Relaxed point defects in CdSb2O6 (P-31m)

Each is one defect in a periodic cell, named by the atoms that it adds and removes. Nearby atoms may have rearranged, and its site needn't be the most stable one. Unless it was free, the lattice is the bulk crystal's, which may come from another functional.

Sb in place of one O atom (Cd8O47Sb17, charge +3), loosely relaxed in r2SCAN+rVV10:
72
Lattice="0 0 9.5552 5.253 9.0984 0 -5.253 9.0984 0" pbc="T T T"
Cd -2.589 4.508 0.042
Cd -2.586 13.68 0.033
Cd 0.144 9.101 0.056
Cd 3.996 9.064 0.28
O -3.594 11.782 1.25
O -0.66 4.509 1.319
O -3.581 6.305 1.286
O -0.887 7.446 1.327
O -0.899 10.725 1.345
O -0.686 13.66 1.347
O 1.709 6.211 1.373
O 4.213 7.307 1.416
O 2.009 9.084 1.418
O 4.2 10.858 1.395
O 1.698 11.961 1.377
Sb 0.043 3.007 2.434
Sb 0.03 6.021 2.388
Sb 0.025 12.15 2.399
Sb -2.539 7.58 2.458
Sb -2.535 10.586 2.498
Sb 0.049 15.153 2.455
Sb 2.62 7.514 2.588
Sb 2.619 10.658 2.582
O 0.779 4.512 3.461
O -1.632 6.183 3.474
O -4.26 7.489 3.465
O -4.272 10.675 3.464
O -1.642 11.997 3.489
O 0.757 13.645 3.494
O -1.595 2.901 3.581
O 0.937 7.372 3.553
O -1.855 9.079 3.6
O 3.359 9.089 3.553
O 0.936 10.794 3.554
O -1.592 15.286 3.598
Cd -2.592 4.567 4.783
Cd -5.227 9.087 4.826
Cd 0.037 9.087 4.781
Cd -2.588 13.645 4.79
O -0.929 1.705 6.022
O 1.631 2.904 6.028
O 1.922 9.106 5.955
O -0.924 16.503 6.037
O -0.711 4.59 6.124
O 1.645 6.162 6.068
O -0.882 7.46 6.121
O -3.224 9.102 6.055
O -0.872 10.762 6.1
O 1.646 12.058 6.066
O -0.717 13.639 6.147
O 1.633 15.308 6.066
Sb -2.575 7.524 7.046
Sb 2.613 7.564 7.012
Sb -2.57 10.696 7.011
Sb 2.612 10.652 7.009
Sb -0.022 3.052 7.142
Sb 0.033 6.053 7.233
Sb 0.035 12.165 7.23
Sb -0.019 15.169 7.177
O 3.344 9.111 7.948
O -4.197 7.507 8.209
O 1.012 7.467 8.218
O -4.195 10.728 8.168
O 1.01 10.747 8.214
O 3.599 11.912 8.229
O -1.667 11.967 8.241
O 0.736 4.508 8.27
O -1.661 6.242 8.256
O 3.596 6.314 8.251
O 0.728 13.699 8.293
O -2.129 9.122 8.402
Sb -3.865 9.162 9.511

Sb in place of one O atom (Cd8O47Sb17, charge +5), loosely relaxed in r2SCAN+rVV10:
72
Lattice="0 0 9.5552 5.253 9.0984 0 -5.253 9.0984 0" pbc="T T T"
Cd 0.232 9.266 0.006
Sb -2.781 7.868 0.087
O 1.706 6.24 1.242
O -0.707 4.55 1.316
O 1.993 9.121 1.3
O 4.279 10.783 1.303
O -3.556 11.877 1.276
O 1.673 11.937 1.293
O -0.664 13.654 1.276
O -0.881 16.589 1.301
O -3.457 6.274 1.382
O -1.111 7.423 1.427
O -0.967 10.72 1.384
Sb 0.02 2.998 2.359
Sb 0.123 5.984 2.372
Sb 2.648 7.601 2.363
Sb 2.643 10.62 2.426
Sb 0.064 12.177 2.388
Sb -0.036 15.172 2.374
Sb -2.546 10.768 2.549
Sb -2.526 7.371 2.911
O 0.816 4.471 3.419
O 3.589 6.24 3.449
O 0.946 7.439 3.404
O -4.281 10.651 3.406
O 0.798 13.72 3.409
O -1.6 2.851 3.481
O -1.942 9.112 3.477
O 3.303 9.092 3.483
O 0.984 10.816 3.488
O -1.575 12.084 3.543
O 0.92 16.575 3.506
O -1.468 6.023 3.674
Cd 2.619 4.642 4.826
Cd 0.147 9.167 4.78
Cd 5.093 9.179 4.816
Cd 2.631 13.451 4.822
O -3.357 9.214 5.921
O -0.908 7.417 5.997
O 1.595 15.299 5.954
O -0.994 1.744 6.086
O 1.596 2.976 6.085
O 1.631 6.222 6.14
O 4.302 7.47 6.126
O 1.95 9.093 6.066
O -0.988 10.753 6.08
O 1.606 11.955 6.059
O -0.729 13.652 6.071
O -0.848 4.631 6.254
Sb -2.654 7.627 6.742
Sb 2.594 10.632 7.133
Sb -2.669 10.709 7.095
Sb -0.044 15.148 7.138
Sb -0.039 3.073 7.212
Sb -0.003 6.102 7.236
Sb 2.604 7.587 7.177
Sb -0.03 12.149 7.154
O -1.954 9.042 8.117
O -4.206 7.536 8.163
O -4.299 10.734 8.217
O 0.959 10.837 8.239
O -1.68 11.974 8.249
O 0.739 13.695 8.207
O 0.635 4.586 8.337
O 3.604 6.257 8.276
O -1.863 6.496 8.35
O 0.897 7.496 8.271
O 3.199 9.117 8.257
O 3.583 11.914 8.294
Cd 4.957 9.26 9.466
Cd 2.625 13.465 9.537
Cd -2.606 13.64 9.526

Sb in place of one O atom (Cd8O47Sb17, charge +7), loosely relaxed in r2SCAN+rVV10:
72
Lattice="0 0 9.5552 5.253 9.0984 0 -5.253 9.0984 0" pbc="T T T"
O 1.644 6.265 1.246
O -0.753 4.607 1.302
O 4.32 7.533 1.329
O 1.935 9.156 1.306
O 4.234 10.797 1.27
O -3.567 11.939 1.279
O 1.648 11.956 1.312
O -0.681 13.715 1.301
O -3.521 6.558 1.369
O -1.24 7.662 1.352
O -0.984 10.79 1.423
Sb -0.013 2.993 2.322
Sb 0.12 5.949 2.428
Sb 2.574 7.642 2.358
Sb 2.615 10.635 2.436
Sb 0.065 12.238 2.408
Sb -0.136 15.229 2.433
Sb -2.545 10.881 2.588
Sb -2.574 7.495 2.973
O 0.786 4.44 3.435
O 0.836 7.49 3.372
O -4.301 10.639 3.36
O 0.83 13.815 3.381
O -1.607 2.863 3.464
O 3.494 6.285 3.484
O 3.242 9.105 3.496
O -1.948 9.2 3.513
O 0.982 10.892 3.521
O -1.541 6.065 3.592
O -1.55 12.149 3.605
O 0.873 16.612 3.558
Cd 0.175 9.221 4.784
Cd 5.06 9.187 4.798
Cd 2.633 13.43 4.813
Cd 2.621 4.622 4.852
O -0.974 1.727 6.041
O -0.904 7.409 5.959
O -3.343 9.219 5.984
O 1.563 15.268 5.952
O 1.667 2.909 6.079
O -0.747 4.588 6.118
O 1.705 6.261 6.056
O 1.975 9.087 6.057
O 1.61 11.954 6.069
O -0.729 13.604 6.106
O -0.949 10.642 6.214
O -0.886 16.597 6.202
Sb -2.657 7.593 6.656
Sb 0.008 3.042 7.146
Sb 0.083 6.048 7.115
Sb 2.625 10.62 7.103
Sb 2.618 7.598 7.193
Sb -2.647 10.692 7.178
Sb -0.003 12.122 7.198
Sb -0.067 15.106 7.162
O -1.593 2.777 8.238
O -1.796 6.193 8.181
O 0.87 7.463 8.214
O -4.289 10.703 8.237
O 0.746 13.692 8.248
O 0.69 4.556 8.251
O 3.593 6.249 8.295
O -4.101 7.472 8.262
O -1.954 8.873 8.321
O 3.186 9.12 8.275
O 1.043 10.877 8.286
O -1.645 11.935 8.321
Cd 2.631 4.557 9.531
Sb -2.53 7.39 9.482
Cd 4.958 9.242 9.459
Cd 0.224 9.316 9.534
Cd 2.626 13.255 9.48

Sb in place of one O atom (Cd8O47Sb17, charge +2, atomic moments summing to 0.7 μB), loosely relaxed in r2SCAN+rVV10:
72
Lattice="0 0 9.5552 5.253 9.0984 0 -5.253 9.0984 0" pbc="T T T"
Cd 2.67 4.626 0.024
Cd 2.664 13.577 0.023
Cd 0.176 9.094 0.056
Sb -3.751 9.136 0.168
Cd 4.099 9.065 0.247
O 1.683 2.988 1.333
O -0.852 7.439 1.303
O -0.836 10.752 1.301
O 1.68 15.207 1.344
O -1.007 1.777 1.403
O -0.696 4.555 1.36
O 1.715 6.227 1.391
O 2.072 9.089 1.395
O 1.732 11.96 1.391
O -0.686 13.629 1.364
O -1.023 16.385 1.412
Sb 0.036 6.059 2.41
Sb -2.567 7.541 2.373
Sb -2.553 10.651 2.364
Sb 0.054 12.125 2.411
Sb 0.042 3.071 2.457
Sb 0.039 15.113 2.469
Sb 2.648 7.525 2.581
Sb 2.658 10.653 2.571
O -4.272 7.467 3.44
O -4.261 10.722 3.428
O 0.724 4.572 3.536
O -1.626 6.24 3.489
O 0.956 7.426 3.547
O -1.922 9.097 3.466
O 0.969 10.756 3.545
O -1.615 11.95 3.483
O 0.729 13.613 3.541
O -1.598 2.906 3.595
O 3.399 9.089 3.551
O -1.608 15.269 3.602
Cd -0.058 9.096 4.745
Cd -2.586 4.586 4.77
Cd -5.172 9.101 4.795
Cd -2.592 13.6 4.771
O 1.883 9.101 5.934
O -0.929 1.688 6.026
O 1.629 2.89 6.039
O 1.63 6.151 6.05
O 1.632 15.303 6.045
O -0.93 16.511 6.023
O -0.729 4.569 6.135
O -0.913 7.463 6.129
O -3.229 9.098 6.073
O -0.906 10.74 6.122
O 1.63 12.051 6.051
O -0.734 13.633 6.143
Sb 2.598 7.562 6.985
Sb 2.598 10.639 6.989
Sb -2.605 7.515 7.078
Sb -2.598 10.682 7.066
Sb -0.022 3.036 7.164
Sb 0.017 6.05 7.219
Sb 0.018 12.152 7.221
Sb -0.021 15.167 7.167
O 3.299 9.101 7.956
O 3.578 6.308 8.225
O -4.217 7.446 8.217
O 1.004 7.459 8.201
O 1.004 10.742 8.203
O -4.207 10.755 8.215
O 3.579 11.898 8.221
O 0.719 4.52 8.27
O -1.667 6.225 8.258
O -1.669 11.969 8.254
O 0.716 13.68 8.275
O -2.131 9.1 8.425

Sb in place of one O atom (Cd8O47Sb17, charge +4, atomic moments summing to 0.8 μB), loosely relaxed in r2SCAN+rVV10:
72
Lattice="0 0 9.5552 5.253 9.0984 0 -5.253 9.0984 0" pbc="T T T"
Cd 0.226 9.242 0.01
Cd 2.612 13.478 0.002
Cd -2.609 13.628 0.004
Sb -2.791 7.836 0.077
O 1.68 6.241 1.235
O -0.957 1.681 1.313
O -0.713 4.547 1.312
O 2.007 9.118 1.288
O -3.554 11.881 1.297
O 1.669 11.935 1.289
O -0.649 13.662 1.264
O -0.877 16.585 1.304
O -3.461 6.276 1.372
O -1.084 7.471 1.378
O -0.935 10.695 1.361
Sb 0.038 3.004 2.377
Sb 0.072 6.014 2.361
Sb 2.644 7.589 2.356
Sb 2.648 10.623 2.417
Sb 0.037 12.159 2.376
Sb -0.007 15.171 2.377
Sb -2.56 10.647 2.521
Sb -2.538 7.556 2.928
O 0.777 4.514 3.428
O 3.585 6.219 3.426
O 0.943 7.443 3.393
O 0.777 13.694 3.411
O -1.603 2.857 3.478
O 3.29 9.086 3.481
O -4.291 10.692 3.467
O 0.998 10.825 3.485
O -1.618 12.047 3.48
O -1.538 6.093 3.609
O 0.89 16.551 3.558
O -1.797 9.167 3.721
Cd 2.618 4.608 4.786
Cd 0.197 9.175 4.803
Cd 5.078 9.185 4.809
Cd 2.632 13.477 4.785
O -3.393 9.21 5.944
O 1.606 15.284 5.948
O -0.911 7.403 5.993
O -0.992 1.742 6.101
O 1.605 2.977 6.102
O 1.634 6.214 6.132
O 4.286 7.457 6.105
O 1.969 9.096 6.074
O -0.985 10.769 6.083
O 1.62 11.965 6.068
O -0.734 13.645 6.065
O -0.84 4.618 6.24
Sb -2.659 7.625 6.752
Sb 2.599 10.635 7.147
Sb -2.663 10.697 7.102
Sb -0.044 15.147 7.121
Sb -0.035 3.074 7.22
Sb -0.005 6.097 7.224
Sb 2.607 7.577 7.176
Sb -0.027 12.146 7.157
O -4.238 7.514 8.118
O -1.934 9.043 8.087
O -4.297 10.739 8.228
O 0.958 10.824 8.239
O 0.735 13.691 8.2
O 0.637 4.59 8.335
O 3.602 6.244 8.269
O -1.851 6.463 8.32
O 0.902 7.495 8.258
O 3.216 9.11 8.255
O 3.583 11.925 8.303
O -1.681 11.978 8.255
Cd 4.978 9.246 9.476

Sb in place of one O atom (Cd8O47Sb17, charge +6, atomic moments summing to 0.7 μB), loosely relaxed in r2SCAN+rVV10:
72
Lattice="0 0 9.5552 5.253 9.0984 0 -5.253 9.0984 0" pbc="T T T"
Sb -2.681 7.656 0.024
O 1.682 6.251 1.239
O -0.729 4.572 1.305
O 1.973 9.134 1.3
O 4.269 10.785 1.288
O -3.553 11.907 1.28
O 1.669 11.944 1.295
O -0.666 13.678 1.288
O -0.896 16.604 1.312
O -3.469 6.353 1.384
O -1.163 7.502 1.403
O -0.973 10.746 1.403
Sb 0.009 2.998 2.34
Sb 0.117 5.972 2.382
Sb 2.618 7.617 2.36
Sb 2.638 10.625 2.426
Sb 0.072 12.2 2.394
Sb -0.081 15.195 2.402
Sb -2.54 10.825 2.574
Sb -2.546 7.421 2.958
O 0.801 4.464 3.42
O 0.897 7.46 3.384
O -4.285 10.649 3.388
O 0.821 13.762 3.394
O -1.598 2.853 3.472
O 3.547 6.258 3.465
O 3.279 9.095 3.487
O -1.943 9.151 3.49
O 0.989 10.847 3.498
O 0.896 16.597 3.524
O -1.491 6.038 3.649
O -1.554 12.118 3.575
Cd 2.609 4.635 4.836
Cd 0.162 9.192 4.779
Cd 5.078 9.191 4.81
Cd 2.639 13.434 4.818
O -3.35 9.215 5.948
O 1.581 15.282 5.948
O -0.907 7.416 5.988
O -0.987 1.74 6.07
O 1.621 2.949 6.088
O 1.658 6.24 6.107
O 1.959 9.093 6.062
O -0.975 10.7 6.139
O 1.604 11.954 6.06
O -0.734 13.63 6.078
O -0.928 16.581 6.15
O -0.812 4.616 6.207
Sb -2.659 7.608 6.704
Sb 2.605 10.63 7.12
Sb -2.664 10.701 7.134
Sb -0.061 15.129 7.139
Sb -0.023 3.062 7.192
Sb 0.033 6.081 7.191
Sb 2.609 7.595 7.182
Sb -0.023 12.138 7.168
O -4.177 7.513 8.191
O 0.885 7.487 8.249
O -1.954 8.983 8.202
O -4.297 10.721 8.23
O 0.736 13.696 8.218
O 0.653 4.576 8.308
O 3.597 6.256 8.281
O -1.846 6.386 8.294
O 3.193 9.12 8.264
O 0.991 10.857 8.257
O 3.61 11.899 8.273
O -1.668 11.959 8.277
Cd 4.962 9.245 9.458
Cd 0.239 9.291 9.548
Cd 2.622 13.381 9.507
Cd -2.608 13.647 9.526

Sb in place of one Cd atom (Cd7O48Sb17, charge +3), loosely relaxed in r2SCAN+rVV10:
72
Lattice="0 0 9.5552 5.253 9.0984 0 -5.253 9.0984 0" pbc="T T T"
Cd 2.607 4.548 0.008
Cd -0.022 9.098 0.009
Sb 5.231 9.099 0.01
Cd 2.607 13.651 0.008
O 1.638 2.868 1.245
O 4.383 7.621 1.214
O -3.571 9.099 1.214
O 1.925 9.099 1.238
O 4.383 10.576 1.214
O 1.638 15.33 1.247
O -0.708 4.535 1.29
O 1.653 6.233 1.292
O -1.003 7.43 1.291
O -1.002 10.768 1.29
O 1.652 11.965 1.29
O -0.71 13.664 1.293
Sb 0.018 3.045 2.359
Sb -0.021 6.067 2.385
Sb -2.655 7.549 2.363
Sb 2.582 7.609 2.357
Sb -2.655 10.649 2.362
Sb 2.582 10.589 2.355
Sb -0.021 12.13 2.385
Sb 0.018 15.153 2.362
O 0.943 1.668 3.44
O 3.6 6.27 3.363
O -2.001 9.099 3.363
O 3.308 9.1 3.438
O 0.933 10.74 3.449
O 3.599 11.931 3.358
O 0.943 16.53 3.442
O 0.708 4.549 3.454
O -1.699 6.196 3.455
O 0.933 7.457 3.45
O -1.698 12 3.454
O 0.709 13.648 3.455
Cd 2.609 4.554 4.786
Cd -0.012 9.099 4.789
Cd 5.23 9.099 4.786
Cd 2.609 13.642 4.785
O -0.746 4.546 6.118
O 1.66 6.198 6.12
O 4.271 7.432 6.134
O -0.972 7.456 6.118
O -3.35 9.098 6.132
O -0.971 10.741 6.118
O 4.271 10.765 6.132
O 1.659 12 6.119
O -0.746 13.652 6.119
O 1.613 2.829 6.208
O 1.964 9.099 6.214
O 1.615 15.365 6.212
Sb -0.056 3.042 7.212
Sb -0.021 6.066 7.185
Sb 2.618 7.546 7.216
Sb -2.621 7.609 7.212
Sb -2.62 10.588 7.211
Sb 2.618 10.652 7.215
Sb -0.021 12.131 7.185
Sb -0.055 15.155 7.214
O 0.673 4.533 8.278
O -1.692 6.235 8.279
O 3.579 6.23 8.331
O 0.961 7.428 8.281
O -1.961 9.098 8.327
O 0.962 10.769 8.28
O -1.694 11.964 8.279
O 3.578 11.968 8.329
O 0.671 13.663 8.281
O 0.833 1.476 8.361
O 3.529 9.099 8.359
O 0.832 16.723 8.36

Sb in place of one Cd atom (Cd15O96Sb33, charge +2, atomic moments summing to 0.9 μB), relaxed in r2SCAN+rVV10:
144
Lattice="-7.8795 4.5492 9.5552 7.8795 -4.5492 9.5552 -2.6265 13.6476 0" pbc="T T T"
Sb 0 0 0
O -0.903 1.561 1.246
O -0.707 4.541 1.292
O -0.968 7.43 1.306
Sb 0.023 3.047 2.359
Sb -0.002 6.07 2.387
Sb -2.629 7.582 2.391
Sb -2.604 10.603 2.366
O 0.957 1.658 3.421
O -1.644 2.851 3.395
O -4.272 10.797 3.398
O -1.671 11.993 3.428
O -4.538 13.647 3.429
O 0.709 4.543 3.452
O -1.668 6.207 3.464
O 0.958 7.432 3.477
O -1.913 9.105 3.456
Cd 0.004 0.007 4.786
Cd -2.612 4.543 4.769
Cd 2.626 4.549 4.777
Cd -5.253 9.099 4.777
Cd 0.012 9.089 4.785
O 4.3 -1.663 6.091
O 1.935 -0.005 6.065
O -0.972 1.673 6.065
O -3.59 2.892 6.091
O 1.663 2.881 6.071
O -0.704 4.553 6.078
O -3.588 6.203 6.098
O 1.673 6.213 6.102
O -0.956 7.44 6.091
O -3.34 9.093 6.077
O -6.214 10.752 6.077
O -0.951 10.756 6.078
O -3.591 11.977 6.058
O -5.969 13.653 6.078
O 1.962 9.097 6.16
Sb -2.626 10.617 7.148
Sb -5.251 12.132 7.148
Sb 5.254 -3.006 7.187
Sb 2.625 1.515 7.154
Sb -5.231 3.047 7.187
Sb -0.001 3.031 7.154
Sb -5.231 6.053 7.189
Sb -0.005 6.065 7.168
Sb -2.628 7.584 7.163
Sb 2.626 7.555 7.196
Sb -0.003 12.131 7.162
Sb -5.252 15.161 7.163
O 3.327 -0.002 8.238
O 0.959 1.661 8.231
O -1.665 2.881 8.238
O 3.59 2.877 8.241
O 0.697 4.547 8.241
O -1.666 6.222 8.248
O -1.939 9.102 8.24
O -4.286 10.774 8.229
O -6.907 11.97 8.24
O -1.666 11.98 8.234
O -4.551 13.645 8.235
O 6.218 -1.672 8.293
O -4.556 4.549 8.293
O -6.978 6.11 8.306
O 3.592 6.22 8.302
O -4.303 7.431 8.257
O 0.967 7.439 8.263
O -7.172 9.088 8.258
O 3.449 9.1 8.309
O 0.97 10.759 8.256
O -6.927 15.318 8.256
Cd 0 0 9.555
Cd 5.226 0.037 9.558
Cd -2.581 4.545 9.558
Cd 2.601 4.504 9.558
Cd -5.227 9.143 9.552
Cd -0.045 9.103 9.552
Cd -7.853 13.611 9.552
O -6.076 4.548 10.801
O -3.593 6.208 10.847
O -6.218 7.427 10.808
O 4.351 7.537 10.804
O 1.929 9.099 10.817
O -8.844 15.319 10.816
O 4.3 -1.67 10.854
O 1.924 0.002 10.875
O -0.961 1.668 10.875
O 4.281 1.678 10.87
O -3.597 2.889 10.854
O 1.659 2.874 10.88
O -0.687 4.546 10.87
O 4.546 4.56 10.852
O 1.676 6.217 10.852
O -0.961 7.426 10.862
O -3.324 9.1 10.868
O -6.216 10.77 10.868
O -0.961 10.767 10.872
O -3.586 11.986 10.878
O -5.954 13.649 10.872
Sb 2.625 -1.514 11.947
Sb -2.624 1.516 11.948
Sb -5.253 6.092 11.914
Sb 0.002 6.063 11.946
Sb -2.622 7.582 11.942
Sb 2.605 7.595 11.921
Sb 2.604 10.6 11.923
Sb -7.881 16.654 11.923
Sb 2.625 1.515 11.962
Sb 0 3.031 11.962
Sb -2.626 10.617 11.956
Sb -5.252 12.133 11.956
O -4.588 4.551 12.95
O 3.342 -0.005 13.031
O -1.676 2.892 13.032
O 3.588 2.895 13.033
O 0.714 4.555 13.033
O -1.67 6.208 13.019
O -4.299 7.435 13.008
O 0.962 7.444 13.012
O -1.922 9.095 13.032
O -4.29 10.767 13.038
O 0.964 10.755 13.018
O -1.655 11.974 13.045
O -4.561 13.653 13.045
O -6.927 15.311 13.019
O 0.965 1.671 13.052
Cd -2.639 4.558 14.325
Cd -0.014 9.104 14.34
Cd -2.631 13.641 14.324
O -3.585 6.216 15.633
O -0.958 7.441 15.646
O 1.911 0.001 15.681
O -0.955 1.655 15.682
O 1.646 2.851 15.712
O -0.713 4.543 15.654
O -3.336 9.104 15.658
O -0.982 10.797 15.715
O -3.584 11.989 15.689
Sb -0.022 3.045 16.744
Sb 0.003 6.065 16.719
Sb -2.624 7.577 16.723
Sb -2.649 10.601 16.751
O -1.658 6.218 17.803
O -1.92 9.106 17.818
O -1.724 12.087 17.864

Sb in place of one Cd atom (Cd15O96Sb33, charge +1), relaxed in r2SCAN+rVV10:
144
Lattice="-7.8795 4.5492 9.5552 7.8795 -4.5492 9.5552 -2.6265 13.6476 0" pbc="T T T"
Sb 0 0.001 0.002
O -0.945 1.635 1.307
O -0.703 4.542 1.31
O -0.964 7.436 1.307
Sb 0.008 3.044 2.401
Sb 0.001 6.072 2.385
Sb -2.628 7.577 2.387
Sb -2.618 10.604 2.404
O 0.959 1.66 3.464
O -1.659 2.873 3.459
O 0.709 4.554 3.47
O -1.663 6.212 3.465
O 0.962 7.434 3.468
O -1.916 9.093 3.472
O -4.286 10.771 3.463
O -1.668 11.988 3.467
O -4.543 13.647 3.467
Cd 0.001 0.001 4.799
Cd 2.627 4.549 4.778
Cd -2.618 4.551 4.77
Cd -5.253 9.098 4.778
Cd 0.002 9.09 4.785
O 4.291 -1.657 6.082
O 1.925 0 6.087
O -0.962 1.667 6.086
O -3.58 2.887 6.082
O 1.666 2.884 6.088
O -0.705 4.548 6.087
O -3.58 6.212 6.083
O 1.664 6.208 6.086
O -0.959 7.433 6.09
O -3.332 9.096 6.086
O 1.934 9.098 6.095
O -6.214 10.76 6.086
O -0.959 10.761 6.088
O -3.589 11.98 6.084
O -5.959 13.649 6.088
Sb 5.247 -3.02 7.152
Sb 2.623 -1.515 7.169
Sb -2.622 1.513 7.169
Sb 2.627 1.517 7.168
Sb -5.238 3.034 7.152
Sb 0.001 3.033 7.168
Sb -5.24 6.065 7.151
Sb -0.005 6.062 7.17
Sb -2.624 7.586 7.168
Sb 2.621 7.569 7.155
Sb -2.628 10.614 7.166
Sb -5.252 12.129 7.166
O 3.332 -0.002 8.246
O 0.961 1.665 8.246
O -1.667 2.885 8.246
O 3.589 2.886 8.248
O 0.705 4.551 8.248
O -6.934 6.187 8.245
O -1.669 6.215 8.248
O -4.299 7.428 8.243
O 0.968 7.436 8.245
O -7.176 9.089 8.243
O -1.923 9.099 8.248
O 3.361 9.1 8.248
O -4.292 10.762 8.245
O 0.97 10.761 8.244
O -6.917 11.982 8.248
O -1.666 11.981 8.247
O -4.55 13.646 8.247
O -6.924 15.318 8.244
O 6.224 -1.68 8.254
O -4.566 4.55 8.254
O 3.598 6.23 8.258
Cd 0 0 9.555
Cd 5.249 0.004 9.554
Cd -2.62 4.547 9.554
Cd 2.623 4.542 9.556
Cd -5.249 9.105 9.554
Cd -0.006 9.1 9.556
Cd -7.874 13.643 9.555
O 4.299 -1.672 10.866
O 1.924 0.001 10.863
O -0.961 1.667 10.863
O 4.291 1.665 10.863
O -3.596 2.887 10.867
O 1.666 2.885 10.865
O -5.989 4.548 10.863
O -0.703 4.548 10.863
O 4.551 4.558 10.867
O -3.594 6.211 10.866
O 1.673 6.219 10.868
O -6.223 7.417 10.853
O -0.957 7.432 10.863
O 4.308 7.462 10.866
O -3.331 9.096 10.863
O 1.94 9.097 10.856
O -6.215 10.761 10.863
O -0.959 10.762 10.865
O -3.588 11.983 10.864
O -5.958 13.649 10.865
O -8.85 15.327 10.856
Sb 2.623 -1.514 11.942
Sb -2.622 1.514 11.942
Sb 2.626 1.518 11.944
Sb 0.002 3.033 11.944
Sb -0.002 6.061 11.943
Sb -2.621 7.586 11.941
Sb -2.627 10.615 11.942
Sb -5.253 12.13 11.943
Sb -5.246 6.078 11.956
Sb 2.614 7.582 11.96
Sb 2.612 10.612 11.958
Sb -7.874 16.666 11.958
O 3.334 -0.002 13.022
O 0.963 1.667 13.026
O -1.668 2.886 13.022
O 3.589 2.887 13.024
O -4.56 4.549 13.015
O 0.707 4.55 13.024
O -1.668 6.214 13.02
O -4.289 7.44 13.025
O 0.954 7.435 13.027
O -1.921 9.099 13.023
O -4.291 10.763 13.023
O 0.954 10.76 13.028
O -1.664 11.981 13.024
O -4.551 13.647 13.024
O -6.917 15.304 13.028
Cd -2.628 4.557 14.326
Cd -0.008 9.096 14.34
Cd -2.627 13.646 14.312
O 1.917 0 15.644
O -0.958 1.66 15.643
O 1.661 2.875 15.647
O -0.709 4.555 15.638
O -3.588 6.213 15.642
O -0.963 7.435 15.646
O -3.335 9.094 15.641
O -0.967 10.773 15.65
O -3.584 11.988 15.648
Sb -0.007 3.044 16.706
Sb 0.003 6.07 16.723
Sb -2.627 7.575 16.725
Sb -2.633 10.603 16.711
O -1.662 6.211 17.803
O -1.923 9.105 17.8
O -1.678 12.009 17.803

One Cd vacancy (Cd15O96Sb32, charge -2), relaxed in r2SCAN+rVV10:
143
Lattice="-7.8795 4.5492 9.5552 7.8795 -4.5492 9.5552 -2.6265 13.6476 0" pbc="T T T"
O -0.994 1.726 1.301
O -0.7 4.565 1.31
O -0.953 7.433 1.316
Sb -0.013 3.017 2.379
Sb 0.004 6.06 2.394
Sb -2.621 7.583 2.391
Sb -2.639 10.629 2.373
O 0.966 1.671 3.481
O -1.676 2.902 3.5
O 0.698 4.546 3.472
O -1.664 6.217 3.474
O 0.964 7.435 3.468
O -1.931 9.102 3.468
O -4.3 10.746 3.497
O -1.659 11.975 3.474
O -4.558 13.648 3.475
Cd -2.628 13.642 4.742
Cd -2.641 4.545 4.788
Cd 2.628 4.549 4.778
Cd -5.252 9.098 4.778
Cd -0.003 9.114 4.767
O 4.29 -1.677 6.092
O 1.914 0.002 6.094
O -0.954 1.657 6.094
O -3.595 2.875 6.092
O 1.667 2.885 6.09
O -0.704 4.547 6.087
O -3.595 6.221 6.086
O 1.666 6.221 6.083
O -0.962 7.431 6.081
O -3.324 9.101 6.09
O 1.902 9.099 6.056
O -6.214 10.769 6.09
O -0.967 10.769 6.088
O -3.585 11.986 6.098
O -5.948 13.644 6.088
Sb 2.631 -1.517 7.165
Sb -2.627 1.518 7.165
Sb 2.628 1.516 7.167
Sb 0.001 3.033 7.167
Sb -5.271 6.07 7.181
Sb 0.007 6.065 7.161
Sb -2.625 7.578 7.164
Sb 2.634 7.601 7.176
Sb -2.626 10.613 7.172
Sb 2.633 10.594 7.183
Sb -5.253 12.13 7.171
Sb -7.899 16.674 7.183
O 6.195 -1.631 8.214
O 3.329 0.003 8.247
O 0.962 1.665 8.248
O -1.66 2.883 8.248
O 3.584 2.884 8.244
O -4.507 4.548 8.213
O 0.707 4.544 8.244
O -1.661 6.207 8.239
O 3.569 6.179 8.209
O -4.272 7.441 8.248
O 0.949 7.422 8.245
O -7.177 9.117 8.249
O -1.91 9.097 8.244
O -6.923 11.991 8.244
O -1.667 11.987 8.246
O -4.543 13.646 8.246
O -6.901 15.302 8.25
O -6.881 6.275 8.256
O 3.262 9.096 8.255
O -4.293 10.759 8.252
O 0.945 10.772 8.25
Cd 0.001 0 9.555
Cd 5.268 -0.017 9.557
Cd -2.647 4.552 9.557
Cd 2.641 4.572 9.557
Cd -5.265 9.075 9.554
Cd 0.023 9.094 9.554
Cd -7.892 13.664 9.553
O 4.276 -1.655 10.861
O 1.918 0.001 10.864
O -0.957 1.66 10.864
O 4.299 1.656 10.866
O -3.57 2.875 10.86
O 1.668 2.888 10.858
O -0.715 4.549 10.866
O 4.552 4.529 10.862
O -5.886 4.551 10.856
O -3.574 6.225 10.865
O 1.648 6.206 10.862
O -0.964 7.44 10.871
O 4.256 7.372 10.854
O -6.194 7.468 10.902
O -3.332 9.102 10.866
O 1.882 9.098 10.897
O -6.209 10.763 10.866
O -0.965 10.764 10.863
O -3.587 11.982 10.862
O -5.953 13.644 10.863
O -8.819 15.278 10.896
Sb 5.274 -3.027 11.928
Sb 2.629 -1.519 11.945
Sb 2.628 1.517 11.939
Sb 0.001 3.034 11.939
Sb -5.257 3.053 11.927
Sb -5.258 6.046 11.934
Sb 0 6.069 11.946
Sb -2.632 7.582 11.949
Sb 2.646 7.577 11.929
Sb -2.625 10.614 11.943
Sb -5.253 12.131 11.943
Sb -5.255 15.164 11.945
O 3.323 0.003 13.023
O 0.96 1.661 13.013
O -1.657 2.878 13.023
O 3.589 2.878 13.02
O 0.699 4.546 13.02
O -1.662 6.216 13.03
O -4.29 7.426 13.027
O 0.97 7.426 13.024
O -1.921 9.1 13.024
O -4.291 10.762 13.02
O 0.97 10.771 13.019
O -1.671 11.99 13.016
O -4.539 13.645 13.016
O -6.915 15.324 13.018
O -4.527 4.548 13.054
Cd -2.622 4.533 14.343
Cd 0.016 9.102 14.322
Cd 0.004 0.005 14.368
O 1.933 -0.001 15.635
O -0.965 1.672 15.636
O 1.676 2.9 15.613
O -0.693 4.545 15.642
O -3.589 6.212 15.642
O -0.961 7.43 15.636
O -3.323 9.101 15.639
O -0.949 10.745 15.611
O -3.591 11.976 15.63
Sb 0.015 3.018 16.737
Sb -0.003 6.063 16.72
Sb -2.629 7.587 16.716
Sb -2.612 10.63 16.731
O -1.672 6.214 17.794
O -1.925 9.081 17.8
O -1.631 11.921 17.809
